Relaxed surfaces of ScWC2 (P63/mmc)

Miller indices refer to the conventional cell with roughly a = 3.1 Å, c = 10.5 Å. A slab's termination, or an adsorbate's site, needn't be the most stable one. Unless it was free, the lattice is the bulk crystal's, which may come from another functional.

A (10-12) slab (40 C, 20 Sc and 20 W atoms), relaxed in r2SCAN with the first 30 atoms held:
80
Lattice="6.2122 0 0 0 11.8851 0 0 0 26.893" pbc="T T F"
Sc 0 2.29 11.289
Sc 3.106 2.29 11.289
Sc 1.553 8.232 11.289
Sc 4.659 8.232 11.289
C 0 6.564 11.448
C 3.106 6.564 11.448
W 1.553 5.058 11.688
W 4.659 5.058 11.688
C 0 0.216 12.247
C 3.106 0.216 12.247
C 1.553 3.146 12.729
C 4.659 3.146 12.729
W 0 10.189 13.288
W 3.106 10.189 13.288
C 1.553 8.682 13.528
C 4.659 8.682 13.528
Sc 1.553 1.072 13.687
Sc 4.659 1.072 13.687
Sc 0 7.014 13.687
Sc 3.106 7.014 13.687
C 1.553 5.347 13.846
C 4.659 5.347 13.846
W 0 3.84 14.087
W 3.106 3.84 14.087
C 1.553 10.883 14.646
C 4.659 10.883 14.646
C 0 1.928 15.127
C 3.106 1.928 15.127
W 1.553 8.971 15.686
W 4.659 8.971 15.686
C 6.211 2.401 7.584
C 1.55 6.173 8.21
C 4.662 6.173 8.216
W -0.001 0.837 8.617
C 1.58 11.039 8.567
C 4.632 11.039 8.567
W 3.105 0.463 8.74
C 1.552 7.59 8.742
C 4.66 7.587 8.746
Sc 1.469 3.6 8.816
Sc 4.742 3.6 8.818
Sc 3.105 9.374 8.766
Sc 0 9.464 8.795
W 3.104 6.246 9.42
W 0.002 6.278 9.427
C 1.551 1.483 9.847
C 4.661 1.482 9.848
C 3.107 4.304 10.235
C 0 4.307 10.266
W 1.605 11.366 10.896
W 4.606 11.366 10.897
C 3.106 9.832 11.044
C 0 9.879 11.041
C 3.128 7.427 15.909
C 6.191 7.428 15.907
Sc 1.553 5.683 16.009
Sc 4.659 5.741 16.042
Sc 3.111 11.699 16.057
Sc 6.207 11.7 16.057
C 3.121 4.139 16.299
C 6.197 4.136 16.298
W 1.556 2.621 16.492
W 4.656 2.626 16.489
C 0.024 9.693 17.088
C 3.081 9.694 17.089
C 1.553 0.623 17.558
C 4.66 0.572 17.61
W 0.16 7.656 17.888
W 2.946 7.656 17.889
C 1.553 6.265 18.365
Sc 1.552 10.415 18.417
Sc 0.01 4.57 18.539
Sc 3.096 4.572 18.541
Sc 4.66 10.172 18.467
W 3.121 1.536 18.643
W 6.196 1.533 18.644
C 4.659 6.448 18.563
C 1.553 2.958 18.774
C 4.658 2.967 18.789
C 4.66 7.841 18.952

A (10-12) slab (20 C, 10 Sc and 10 W atoms), relaxed in r2SCAN:
40
Lattice="3.1061 0 0 0 11.8851 0 0 0 26.4113" pbc="T T F"
C 1.553 6.152 7.798
C 1.553 11.046 8.117
W 0 0.608 8.242
C 1.553 7.599 8.214
Sc 0 9.429 8.317
Sc 1.553 3.835 8.417
W 0 6.349 9.018
C 1.553 1.559 9.264
C 0 4.352 9.811
W 1.553 11.397 10.39
C 0 9.881 10.583
Sc 0 2.331 10.814
Sc 1.553 8.3 10.88
C 0 6.617 11.036
W 1.553 5.06 11.228
C 0 0.213 11.744
C 1.553 3.128 12.246
W 0 10.204 12.812
C 1.553 8.682 13.048
Sc 1.553 1.072 13.206
Sc 0 7.014 13.206
C 1.553 5.347 13.364
W 0 3.825 13.6
C 1.553 10.901 14.165
C 0 1.931 14.667
W 1.553 8.969 15.183
C 0 7.412 15.375
Sc 1.553 5.729 15.531
Sc 0 11.698 15.598
C 0 4.148 15.828
W 1.553 2.632 16.022
C 0 9.677 16.6
C 1.553 0.585 17.147
W 0 7.68 17.393
Sc 1.553 10.194 17.995
Sc 0 4.6 18.094
W 0 1.536 18.17
C 1.553 6.429 18.197
C 1.553 2.983 18.295
C 1.553 7.877 18.613

A (10-10) slab (16 C, 8 Sc and 8 W atoms), relaxed in r2SCAN:
32
Lattice="3.1061 0 0 0 10.5977 0 0 0 26.5565" pbc="T T F"
W 1.553 2.649 7.804
C 0 1.289 8.291
C 0 4.01 8.291
Sc 1.553 5.39 9.21
Sc 1.553 10.507 9.21
C 0 7.11 10.04
C 0 8.786 10.04
W 0 2.649 10.144
C 1.553 1.359 10.983
C 1.553 3.94 10.983
W 1.553 7.948 11.199
Sc 0 5.312 11.951
Sc 0 10.584 11.951
W 1.553 2.649 12.804
C 1.553 6.654 12.875
C 1.553 9.242 12.875
C 0 1.355 13.681
C 0 3.943 13.681
W 0 7.948 13.753
Sc 1.553 0.013 14.606
Sc 1.553 5.285 14.606
W 0 2.649 15.358
C 0 6.658 15.573
C 0 9.239 15.573
W 1.553 7.948 16.413
C 1.553 1.811 16.516
C 1.553 3.487 16.516
Sc 0 0.091 17.347
Sc 0 5.208 17.347
C 1.553 6.588 18.265
C 1.553 9.309 18.265
W 0 7.948 18.753

A (10-13) slab (40 C, 20 Sc and 20 W atoms), relaxed in r2SCAN with the first 30 atoms held:
80
Lattice="6.2122 0 0 1.5531 13.3205 0 0 0 25.6006" pbc="T T F"
Sc 3.106 0.956 11.161
Sc 6.212 0.956 11.161
C 1.553 12.065 11.73
C 4.659 12.065 11.73
W 1.553 3.608 12.053
W 4.659 3.608 12.053
C 3.106 5.133 12.087
C 6.212 5.133 12.087
Sc 1.553 6.802 12.231
Sc 4.659 6.802 12.231
C 3.106 8.471 12.375
C 6.212 8.471 12.375
W 1.553 9.996 12.409
W 4.659 9.996 12.409
C 1.553 1.539 12.732
C 4.659 1.539 12.732
Sc 3.106 12.647 13.301
Sc 6.212 12.647 13.301
C 3.106 10.435 13.87
C 6.212 10.435 13.87
W 3.106 1.978 14.193
W 6.212 1.978 14.193
C 1.553 3.503 14.227
C 4.659 3.503 14.227
Sc 3.106 5.172 14.371
Sc 6.212 5.172 14.371
C 1.553 6.841 14.515
C 4.659 6.841 14.515
W 3.106 8.366 14.549
W 6.212 8.366 14.549
C 6.214 1.627 7.489
C 3.108 8.096 7.785
C 6.213 8.131 7.773
Sc 4.662 9.993 7.903
Sc 1.551 10.058 7.929
C 3.137 11.625 7.927
C 6.183 11.627 7.928
W 1.542 6.857 8.046
W 4.671 6.848 8.052
W 4.66 12.938 8.337
W 1.554 13.252 8.266
C 1.558 4.905 8.404
C 4.647 4.894 8.4
Sc 1.465 2.649 8.91
Sc 4.748 2.647 8.91
C 1.559 0.368 9.592
C 4.654 0.369 9.592
W 3.111 5.128 9.948
W 6.208 5.183 9.979
C 1.55 6.8 10.034
C 4.664 6.804 10.033
Sc 3.1 8.466 10.17
Sc 6.22 8.472 10.182
C 1.554 10.099 10.19
C 4.659 10.054 10.189
W 3.155 11.594 10.288
W 6.163 11.594 10.287
C 3.106 3.13 10.475
C 6.213 3.125 10.51
C 1.557 13.221 14.824
C 4.655 13.221 14.827
Sc 1.563 11.022 15.381
Sc 4.649 11.021 15.381
C 1.522 8.869 16.076
C 4.69 8.868 16.075
W 4.661 0.246 16.245
W 1.552 0.23 16.256
C 3.107 1.772 16.518
C 6.212 1.766 16.542
Sc 1.538 3.414 16.541
Sc 4.674 3.417 16.542
W 1.385 6.715 16.533
W 4.826 6.713 16.533
C 6.212 5.228 16.71
C 3.106 5.392 16.942
C 6.214 11.776 17.035
C 3.105 11.772 17.07
Sc 3.106 9.132 17.457
Sc 6.212 9.466 17.459
C 3.106 6.689 17.591

A (11-28) slab (44 C, 22 Sc and 22 W atoms), relaxed in r2SCAN:
88
Lattice="5.3799 0 0 0 16.3303 0 0 0 25.1163" pbc="T T F"
C 0.954 1.208 7.442
C 4.426 9.373 7.442
Sc 0.093 3.621 7.518
C 4.678 5.731 7.476
Sc 5.287 11.786 7.518
C 0.702 13.897 7.476
W 3.759 7.614 7.732
W 1.621 15.779 7.732
C 1.918 8.024 8.345
C 3.462 16.189 8.345
C 1.834 4.375 8.505
C 3.546 12.54 8.505
Sc 2.625 2.274 8.554
Sc 2.755 10.439 8.554
W 0.879 6.315 8.665
W 4.501 14.48 8.665
C 4.464 3.156 9.432
C 0.916 11.322 9.432
Sc 5.331 1.106 9.544
W 3.584 5.114 9.532
Sc 0.048 9.271 9.544
W 1.796 13.279 9.532
C 4.535 7.184 9.569
C 0.845 15.349 9.569
W 0.855 3.969 10.514
C 1.804 5.927 10.51
W 4.524 12.134 10.514
C 3.576 14.092 10.51
C 1.768 1.988 10.581
Sc 2.726 8.07 10.619
C 3.612 10.153 10.581
Sc 2.654 16.235 10.619
W 3.583 2.806 11.495
C 4.454 4.779 11.453
W 1.797 10.971 11.495
C 0.926 12.944 11.453
C 4.452 0.814 11.62
Sc 0.016 6.893 11.602
C 0.928 8.979 11.62
Sc 5.364 15.059 11.602
C 1.781 3.576 12.466
C 3.599 11.741 12.466
W 0.85 1.613 12.558
Sc 2.69 5.696 12.558
W 4.529 9.778 12.558
Sc 2.69 13.861 12.558
C 3.599 7.816 12.651
C 1.781 15.981 12.651
C 4.452 2.412 13.497
Sc 5.364 4.498 13.514
C 0.928 10.578 13.497
Sc 0.016 12.663 13.514
W 3.583 0.421 13.622
W 1.797 8.586 13.622
C 0.926 6.613 13.663
C 4.454 14.778 13.663
C 1.768 1.239 14.535
Sc 2.654 3.321 14.498
C 3.612 9.404 14.535
Sc 2.726 11.487 14.498
C 3.576 5.465 14.606
W 4.524 7.423 14.603
C 1.804 13.63 14.606
W 0.855 15.588 14.603
C 0.845 4.208 15.548
C 4.535 12.373 15.548
Sc 5.331 2.121 15.572
W 1.796 6.278 15.585
Sc 0.048 10.286 15.572
W 3.584 14.443 15.585
C 4.464 0.07 15.684
C 0.916 8.235 15.684
W 4.501 5.077 16.451
W 0.879 13.242 16.451
Sc 2.625 0.952 16.562
C 3.546 7.017 16.611
Sc 2.755 9.117 16.562
C 1.834 15.182 16.611
C 3.462 3.368 16.772
C 1.918 11.533 16.772
W 1.621 3.777 17.384
W 3.759 11.943 17.384
C 0.702 5.66 17.64
Sc 5.287 7.771 17.598
C 4.678 13.826 17.64
Sc 0.093 15.936 17.598
C 0.954 2.019 17.674
C 4.426 10.184 17.674

A (10-14) slab (24 C, 12 Sc and 12 W atoms), relaxed in r2SCAN:
48
Lattice="3.1061 0 0 0 15.1025 0 0 0 25.5964" pbc="T T F"
C 1.553 5.543 7.639
W 0 4.262 7.744
C 0 2.22 7.759
Sc 0 7.523 8.068
Sc 0 15.087 8.083
C 0 12.471 8.219
C 1.553 9.132 8.328
W 0 10.635 8.82
W 1.553 2.307 9.353
C 1.553 0.171 9.569
C 0 3.906 9.68
Sc 1.553 13.054 9.976
Sc 1.553 5.553 10.066
C 0 7.142 10.288
C 1.553 10.771 10.266
W 1.553 8.612 10.639
W 0 0.467 11.146
C 1.553 1.947 11.459
C 0 13.426 11.57
Sc 0 3.608 11.899
Sc 0 11.159 11.879
C 0 8.894 12.102
C 1.553 5.233 12.276
W 0 6.748 12.489
W 1.553 13.645 13.107
C 0 0.058 13.321
C 1.553 11.499 13.494
Sc 1.553 1.683 13.697
Sc 1.553 9.234 13.718
C 1.553 6.968 14.026
C 0 3.344 14.137
W 1.553 4.824 14.451
W 0 11.782 14.957
C 0 9.623 15.33
C 1.553 13.251 15.308
Sc 0 14.84 15.53
Sc 0 7.339 15.621
C 1.553 1.385 15.916
C 0 5.12 16.028
W 0 2.984 16.243
W 1.553 9.758 16.777
C 0 11.262 17.268
C 1.553 7.922 17.377
Sc 1.553 5.307 17.514
Sc 1.553 12.87 17.528
C 1.553 3.07 17.838
W 1.553 1.029 17.853
C 0 14.85 17.957

A (20-23) slab (36 C, 18 Sc and 18 W atoms), relaxed in r2SCAN with the first 29 atoms held:
72
Lattice="3.1061 0 0 1.5531 22.6797 0 0 0 26.4221" pbc="T T F"
C 1.553 2.034 11.241
W 1.553 12.061 11.221
Sc 3.106 14.856 11.326
C 3.106 4.998 11.41
W 1.553 17.651 11.43
C 3.106 10.589 11.62
Sc 1.553 8.947 11.954
C 3.106 7.305 12.289
W 1.553 0.243 12.478
C 3.106 12.896 12.498
Sc 3.106 3.038 12.583
W 1.553 5.833 12.687
C 1.553 15.86 12.667
C 1.553 21.45 12.877
Sc 3.106 19.808 13.211
C 1.553 18.167 13.546
W 3.106 11.104 13.735
C 3.106 1.077 13.755
Sc 1.553 13.899 13.84
C 1.553 4.041 13.924
W 3.106 16.694 13.944
C 1.553 9.631 14.134
Sc 3.106 7.99 14.468
C 1.553 6.348 14.802
C 1.553 11.938 15.012
W 1.553 21.965 14.992
Sc 1.553 2.081 15.096
W 3.106 4.876 15.201
C 3.106 14.903 15.181
C 3.106 0.53 7.74
W 1.553 1.988 7.769
C 1.553 18.335 7.912
Sc 3.106 21.641 8.093
C 1.553 19.815 8.161
C 3.106 3.031 8.671
Sc 1.553 16.099 8.784
W 3.106 12.905 8.95
C 1.553 11.471 8.996
C 1.553 6.685 9.083
W 3.106 18.667 9.104
Sc 3.106 9.908 9.41
C 1.553 8.106 9.581
C 1.553 13.959 9.887
W 3.106 1.156 9.975
Sc 1.553 4.064 10.01
C 3.106 16.778 10.113
W 3.106 6.81 10.301
C 3.106 22.351 10.307
Sc 1.553 20.804 10.767
C 3.106 19.17 11.088
C 3.106 20.44 15.333
Sc 1.553 18.789 15.665
C 3.106 17.245 16.12
C 1.553 0.149 16.311
W 1.553 10.078 16.278
Sc 3.106 12.896 16.295
C 3.106 2.972 16.53
W 1.553 15.747 16.451
C 3.106 8.719 16.685
Sc 1.553 7.037 16.991
W 3.106 20.922 17.317
C 3.106 5.449 17.443
W 1.553 4.039 17.48
Sc 3.106 0.821 17.639
C 3.106 10.986 17.599
C 1.553 13.861 17.699
C 1.553 19.756 18.235
Sc 3.106 17.914 18.33
C 1.553 21.238 18.511
W 3.106 14.878 18.683
C 1.553 16.323 18.708
Sc 1.553 11.881 18.764
